Relaxed structures from a DFT study of these cases, among others:
- an antiparallel bilayer of HfS2 on H-MoTe2 in AbA BaC stacking; sites lettered from the bottom, anions in capitals, strained to a common lattice
- an antiparallel bilayer of HfS2 on H-MoTe2 in AbA CbA stacking; sites lettered from the bottom, anions in capitals, strained to a common lattice
- an antiparallel bilayer of HfS2 on H-MoTe2 midway between AbA BaC and AbA CbA stacking; sites lettered from the bottom, anions in capitals, strained to a common lattice
- an antiparallel bilayer of HfS2 on H-MoTe2 in AbA AcB stacking; sites lettered from the bottom, anions in capitals, strained to a common lattice
- an antiparallel bilayer of HfS2 on H-MoTe2 sliding from AbA BaC to AbA CbA stacking; sites lettered from the bottom, anions in capitals, strained to a common lattice
- an antiparallel bilayer of HfS2 on H-MoTe2 with its upper layer shifted 1/6 of the cell's long diagonal from AbA AcB stacking; sites lettered from the bottom, anions in capitals, strained to a common lattice
- an antiparallel bilayer of HfS2 on H-MoTe2 with its upper layer shifted 5/12 of the cell's long diagonal from AbA AcB stacking; sites lettered from the bottom, anions in capitals, strained to a common lattice
- an antiparallel bilayer of HfS2 on H-MoTe2 with its upper layer shifted 7/12 of the cell's long diagonal from AbA AcB stacking; sites lettered from the bottom, anions in capitals, strained to a common lattice

They can include metastable forms, forms that only their symmetry keeps from distorting, and reference structures, such as a clean host or a free molecule. Many lattices were held, and may come from another functional.

A free-standing sheet (1 Mo and 2 Te atoms), relaxed in r2SCAN+rVV10:
3
Lattice="3.1009 -1.7903 0 3.1009 1.7903 0 0 0 18" pbc="T T F"
Te 0 0 7.218
Mo 2.067 0 9
Te 0 0 10.782

A free-standing sheet (1 Hf and 2 S atoms), relaxed in r2SCAN+rVV10:
3
Lattice="3.1009 -1.7903 0 3.1009 1.7903 0 0 0 17" pbc="T T F"
S 0 0 7.041
Hf 2.067 0 8.5
S 4.135 0 9.959

A free-standing sheet (1 Hf, 1 Mo, 2 S and 2 Te atoms), relaxed in r2SCAN+rVV10:
6
Lattice="3.1009 -1.7903 0 3.1009 1.7903 0 0 0 24" pbc="T T F"
Te 0 0 6.818
Mo 2.067 0 8.6
Te 0 0 10.383
S 0 0 14.263
Hf 4.135 0 15.723
S 2.067 0 17.182

A free-standing sheet (1 Hf, 1 Mo, 2 S and 2 Te atoms), relaxed in r2SCAN+rVV10 with the layers' lateral shift held:
6
Lattice="3.1009 -1.7903 0 3.1009 1.7903 0 0 0 24" pbc="T T F"
Te 0.004 0 6.942
Mo 2.068 0 8.724
Te 6.198 0 10.507
S 1.037 0 14.139
Hf 5.164 0 15.599
S 3.101 0 17.058

A free-standing sheet (1 Hf, 1 Mo, 2 S and 2 Te atoms), relaxed in r2SCAN+rVV10:
6
Lattice="3.1009 -1.7903 0 3.1009 1.7903 0 0 0 24" pbc="T T F"
Te 0 0 7.083
Mo 2.067 0 8.865
Te 0 0 10.647
S 2.067 0 13.997
Hf 0 0 15.459
S 4.135 0 16.917

A free-standing sheet (1 Hf, 1 Mo, 2 S and 2 Te atoms), relaxed in r2SCAN+rVV10 with the layers' lateral shift held:
6
Lattice="3.1009 -1.7903 0 3.1009 1.7903 0 0 0 24" pbc="T T F"
Te 6.2 0 7.061
Mo 2.067 0 8.843
Te 0.002 0 10.625
S 2.583 0 14.02
Hf 0.519 0 15.481
S 4.651 0 16.94

A free-standing sheet (1 Hf, 1 Mo, 2 S and 2 Te atoms), relaxed in r2SCAN+rVV10 with the layers' lateral shift held:
6
Lattice="3.1009 -1.7903 0 3.1009 1.7903 0 0 0 24" pbc="T T F"
Te 0 0 7.05
Mo 2.067 0 8.832
Te 0 0 10.614
S 3.101 0 14.03
Hf 1.035 0 15.492
S 5.167 0 16.951

A free-standing sheet (1 Hf, 1 Mo, 2 S and 2 Te atoms), relaxed in r2SCAN+rVV10 with the layers' lateral shift held:
6
Lattice="3.1009 -1.7903 0 3.1009 1.7903 0 0 0 24" pbc="T T F"
Te 0.002 0 7.086
Mo 2.068 0 8.869
Te 6.2 0 10.65
S 3.619 0 13.994
Hf 1.55 0 15.456
S 5.684 0 16.915

A free-standing sheet (1 Hf, 1 Mo, 2 S and 2 Te atoms), relaxed in r2SCAN+rVV10:
6
Lattice="3.1009 -1.7903 0 3.1009 1.7903 0 0 0 24" pbc="T T F"
Te 0 0 7.116
Mo 2.067 0 8.899
Te 0 0 10.68
S 4.135 0 13.964
Hf 2.067 0 15.426
S 0 0 16.885

A free-standing sheet (1 Hf, 1 Mo, 2 S and 2 Te atoms), relaxed in r2SCAN+rVV10 with the layers' lateral shift held:
6
Lattice="3.1009 -1.7903 0 3.1009 1.7903 0 0 0 24" pbc="T T F"
Te 6.199 0 6.946
Mo 2.067 0 8.728
Te 0.004 0 10.511
S 5.165 0 14.135
Hf 3.104 0 15.595
S 1.034 0 17.054

A free-standing sheet (1 Mo and 2 Te atoms), relaxed in rev-vdW-DF2:
3
Lattice="3.0897 -1.7839 0 3.0897 1.7839 0 0 0 18" pbc="T T F"
Te 0 0 7.201
Mo 2.06 0 9
Te 0 0 10.799

A free-standing sheet (1 Hf and 2 S atoms), relaxed in rev-vdW-DF2:
3
Lattice="3.0897 -1.7839 0 3.0897 1.7839 0 0 0 17" pbc="T T F"
S 0 0 7.024
Hf 2.06 0 8.5
S 4.12 0 9.976

A free-standing sheet (1 Hf, 1 Mo, 2 S and 2 Te atoms), relaxed in rev-vdW-DF2:
6
Lattice="3.0897 -1.7839 0 3.0897 1.7839 0 0 0 24" pbc="T T F"
Te 0 0 6.839
Mo 2.06 0 8.638
Te 0 0 10.439
S 0 0 14.206
Hf 4.12 0 15.685
S 2.06 0 17.161

A free-standing sheet (1 Hf, 1 Mo, 2 S and 2 Te atoms), relaxed in rev-vdW-DF2 with the layers' lateral shift held:
6
Lattice="3.0897 -1.7839 0 3.0897 1.7839 0 0 0 24" pbc="T T F"
Te 0.004 0 6.952
Mo 2.06 0 8.751
Te 6.175 0 10.553
S 1.034 0 14.092
Hf 5.144 0 15.572
S 3.091 0 17.048

A free-standing sheet (1 Hf, 1 Mo, 2 S and 2 Te atoms), relaxed in rev-vdW-DF2:
6
Lattice="3.0897 -1.7839 0 3.0897 1.7839 0 0 0 24" pbc="T T F"
Te 0 0 7.093
Mo 2.06 0 8.892
Te 0 0 10.694
S 2.06 0 13.949
Hf 0 0 15.433
S 4.12 0 16.908

A free-standing sheet (1 Hf, 1 Mo, 2 S and 2 Te atoms), relaxed in rev-vdW-DF2 with the layers' lateral shift held:
6
Lattice="3.0897 -1.7839 0 3.0897 1.7839 0 0 0 24" pbc="T T F"
Te 6.178 0 7.076
Mo 2.06 0 8.875
Te 0.002 0 10.677
S 2.572 0 13.966
Hf 0.518 0 15.449
S 4.634 0 16.925

A free-standing sheet (1 Hf, 1 Mo, 2 S and 2 Te atoms), relaxed in rev-vdW-DF2 with the layers' lateral shift held:
6
Lattice="3.0897 -1.7839 0 3.0897 1.7839 0 0 0 24" pbc="T T F"
Te 0 0 7.069
Mo 2.06 0 8.869
Te 0 0 10.67
S 3.089 0 13.973
Hf 1.032 0 15.456
S 5.148 0 16.931

A free-standing sheet (1 Hf, 1 Mo, 2 S and 2 Te atoms), relaxed in rev-vdW-DF2 with the layers' lateral shift held:
6
Lattice="3.0897 -1.7839 0 3.0897 1.7839 0 0 0 24" pbc="T T F"
Te 0.002 0 7.105
Mo 2.06 0 8.905
Te 6.178 0 10.705
S 3.606 0 13.936
Hf 1.545 0 15.42
S 5.663 0 16.896

A free-standing sheet (1 Hf, 1 Mo, 2 S and 2 Te atoms), relaxed in rev-vdW-DF2:
6
Lattice="3.0897 -1.7839 0 3.0897 1.7839 0 0 0 24" pbc="T T F"
Te 0 0 7.143
Mo 2.06 0 8.944
Te 0 0 10.743
S 4.12 0 13.898
Hf 2.06 0 15.382
S 0 0 16.858

A free-standing sheet (1 Hf, 1 Mo, 2 S and 2 Te atoms), relaxed in rev-vdW-DF2 with the layers' lateral shift held:
6
Lattice="3.0897 -1.7839 0 3.0897 1.7839 0 0 0 24" pbc="T T F"
Te 6.176 0 6.961
Mo 2.06 0 8.761
Te 0.004 0 10.562
S 5.146 0 14.082
Hf 3.094 0 15.563
S 1.03 0 17.039

A free-standing sheet (1 Mo and 2 Te atoms), relaxed in optB86b-vdW:
3
Lattice="3.0859 -1.7816 0 3.0859 1.7816 0 0 0 18" pbc="T T F"
Te 0 0 7.2
Mo 2.057 0 9
Te 0 0 10.8

A free-standing sheet (1 Hf and 2 S atoms), relaxed in optB86b-vdW:
3
Lattice="3.0859 -1.7816 0 3.0859 1.7816 0 0 0 17" pbc="T T F"
S 0 0 7.022
Hf 2.057 0 8.5
S 4.114 0 9.978

A free-standing sheet (1 Hf, 1 Mo, 2 S and 2 Te atoms), relaxed in optB86b-vdW:
6
Lattice="3.0859 -1.7816 0 3.0859 1.7816 0 0 0 24" pbc="T T F"
Te 0 0 6.835
Mo 2.057 0 8.635
Te 0 0 10.437
S 0 0 14.206
Hf 4.114 0 15.687
S 2.057 0 17.165

A free-standing sheet (1 Hf, 1 Mo, 2 S and 2 Te atoms), relaxed in optB86b-vdW with the layers' lateral shift held:
6
Lattice="3.0859 -1.7816 0 3.0859 1.7816 0 0 0 24" pbc="T T F"
Te 0.004 0 6.947
Mo 2.058 0 8.747
Te 6.168 0 10.55
S 1.033 0 14.093
Hf 5.138 0 15.575
S 3.087 0 17.053

A free-standing sheet (1 Hf, 1 Mo, 2 S and 2 Te atoms), relaxed in optB86b-vdW:
6
Lattice="3.0859 -1.7816 0 3.0859 1.7816 0 0 0 24" pbc="T T F"
Te 0 0 7.087
Mo 2.057 0 8.887
Te 0 0 10.691
S 2.057 0 13.95
Hf 0 0 15.436
S 4.114 0 16.913

A free-standing sheet (1 Hf, 1 Mo, 2 S and 2 Te atoms), relaxed in optB86b-vdW with the layers' lateral shift held:
6
Lattice="3.0859 -1.7816 0 3.0859 1.7816 0 0 0 24" pbc="T T F"
Te 6.17 0 7.07
Mo 2.057 0 8.87
Te 0.002 0 10.673
S 2.569 0 13.968
Hf 0.517 0 15.453
S 4.628 0 16.93

A free-standing sheet (1 Hf, 1 Mo, 2 S and 2 Te atoms), relaxed in optB86b-vdW with the layers' lateral shift held:
6
Lattice="3.0859 -1.7816 0 3.0859 1.7816 0 0 0 24" pbc="T T F"
Te 0 0 7.063
Mo 2.057 0 8.864
Te 0 0 10.666
S 3.085 0 13.975
Hf 1.031 0 15.459
S 5.142 0 16.937

A free-standing sheet (1 Hf, 1 Mo, 2 S and 2 Te atoms), relaxed in optB86b-vdW with the layers' lateral shift held:
6
Lattice="3.0859 -1.7816 0 3.0859 1.7816 0 0 0 24" pbc="T T F"
Te 0.002 0 7.1
Mo 2.057 0 8.901
Te 6.17 0 10.702
S 3.601 0 13.938
Hf 1.543 0 15.423
S 5.656 0 16.901

A free-standing sheet (1 Hf, 1 Mo, 2 S and 2 Te atoms), relaxed in optB86b-vdW:
6
Lattice="3.0859 -1.7816 0 3.0859 1.7816 0 0 0 24" pbc="T T F"
Te 0 0 7.137
Mo 2.057 0 8.938
Te 0 0 10.738
S 4.114 0 13.901
Hf 2.057 0 15.386
S 0 0 16.865

A free-standing sheet (1 Hf, 1 Mo, 2 S and 2 Te atoms), relaxed in optB86b-vdW with the layers' lateral shift held:
6
Lattice="3.0859 -1.7816 0 3.0859 1.7816 0 0 0 24" pbc="T T F"
Te 6.168 0 6.956
Mo 2.057 0 8.756
Te 0.004 0 10.558
S 5.139 0 14.084
Hf 3.09 0 15.566
S 1.029 0 17.044

A free-standing sheet (1 Mo and 2 Te atoms), relaxed in LDA:
3
Lattice="3.0407 -1.7555 0 3.0407 1.7555 0 0 0 18" pbc="T T F"
Te 0 0 7.217
Mo 2.027 0 9
Te 0 0 10.783

A free-standing sheet (1 Hf and 2 S atoms), relaxed in LDA:
3
Lattice="3.0407 -1.7555 0 3.0407 1.7555 0 0 0 17" pbc="T T F"
S 0 0 7.032
Hf 2.027 0 8.5
S 4.054 0 9.968

A free-standing sheet (1 Hf, 1 Mo, 2 S and 2 Te atoms), relaxed in LDA:
6
Lattice="3.0407 -1.7555 0 3.0407 1.7555 0 0 0 24" pbc="T T F"
Te 0 0 6.901
Mo 2.027 0 8.684
Te 0 0 10.468
S 0 0 14.161
Hf 4.054 0 15.632
S 2.027 0 17.1

A free-standing sheet (1 Hf, 1 Mo, 2 S and 2 Te atoms), relaxed in LDA with the layers' lateral shift held:
6
Lattice="3.0407 -1.7555 0 3.0407 1.7555 0 0 0 24" pbc="T T F"
Te 0.003 0 7.028
Mo 2.027 0 8.81
Te 6.078 0 10.596
S 1.017 0 14.032
Hf 5.062 0 15.506
S 3.043 0 16.973

A free-standing sheet (1 Hf, 1 Mo, 2 S and 2 Te atoms), relaxed in LDA:
6
Lattice="3.0407 -1.7555 0 3.0407 1.7555 0 0 0 24" pbc="T T F"
Te 0 0 7.181
Mo 2.027 0 8.963
Te 0 0 10.75
S 2.027 0 13.876
Hf 0 0 15.354
S 4.054 0 16.82

A free-standing sheet (1 Hf, 1 Mo, 2 S and 2 Te atoms), relaxed in LDA with the layers' lateral shift held:
6
Lattice="3.0407 -1.7555 0 3.0407 1.7555 0 0 0 24" pbc="T T F"
Te 6.08 0 7.163
Mo 2.027 0 8.945
Te 0.002 0 10.732
S 2.531 0 13.895
Hf 0.511 0 15.372
S 4.56 0 16.838

A free-standing sheet (1 Hf, 1 Mo, 2 S and 2 Te atoms), relaxed in LDA with the layers' lateral shift held:
6
Lattice="3.0407 -1.7555 0 3.0407 1.7555 0 0 0 24" pbc="T T F"
Te 0 0 7.161
Mo 2.027 0 8.944
Te 0 0 10.729
S 3.039 0 13.897
Hf 1.017 0 15.373
S 5.065 0 16.841

A free-standing sheet (1 Hf, 1 Mo, 2 S and 2 Te atoms), relaxed in LDA with the layers' lateral shift held:
6
Lattice="3.0407 -1.7555 0 3.0407 1.7555 0 0 0 24" pbc="T T F"
Te 0.002 0 7.208
Mo 2.027 0 8.991
Te 6.079 0 10.775
S 3.549 0 13.849
Hf 1.521 0 15.327
S 5.573 0 16.794

A free-standing sheet (1 Hf, 1 Mo, 2 S and 2 Te atoms), relaxed in LDA:
6
Lattice="3.0407 -1.7555 0 3.0407 1.7555 0 0 0 24" pbc="T T F"
Te 0 0 7.249
Mo 2.027 0 9.033
Te 0 0 10.815
S 4.054 0 13.807
Hf 2.027 0 15.286
S 0 0 16.754

A free-standing sheet (1 Hf, 1 Mo, 2 S and 2 Te atoms), relaxed in LDA with the layers' lateral shift held:
6
Lattice="3.0407 -1.7555 0 3.0407 1.7555 0 0 0 24" pbc="T T F"
Te 6.078 0 7.039
Mo 2.027 0 8.822
Te 0.003 0 10.607
S 5.064 0 14.021
Hf 3.045 0 15.494
S 1.013 0 16.962

A free-standing sheet (1 Hf, 1 Mo, 2 S and 2 Te atoms), relaxed in r2SCAN+rVV10 with the layers' lateral shift held:
6
Lattice="3.1009 -1.7903 0 3.1009 1.7903 0 0 0 24" pbc="T T F"
Te 3.101 1.786 7.01
Mo 2.067 0 8.792
Te 3.101 -1.786 10.574
S 3.101 0.445 14.071
Hf 1.035 0.45 15.532
S 5.167 0.449 16.99
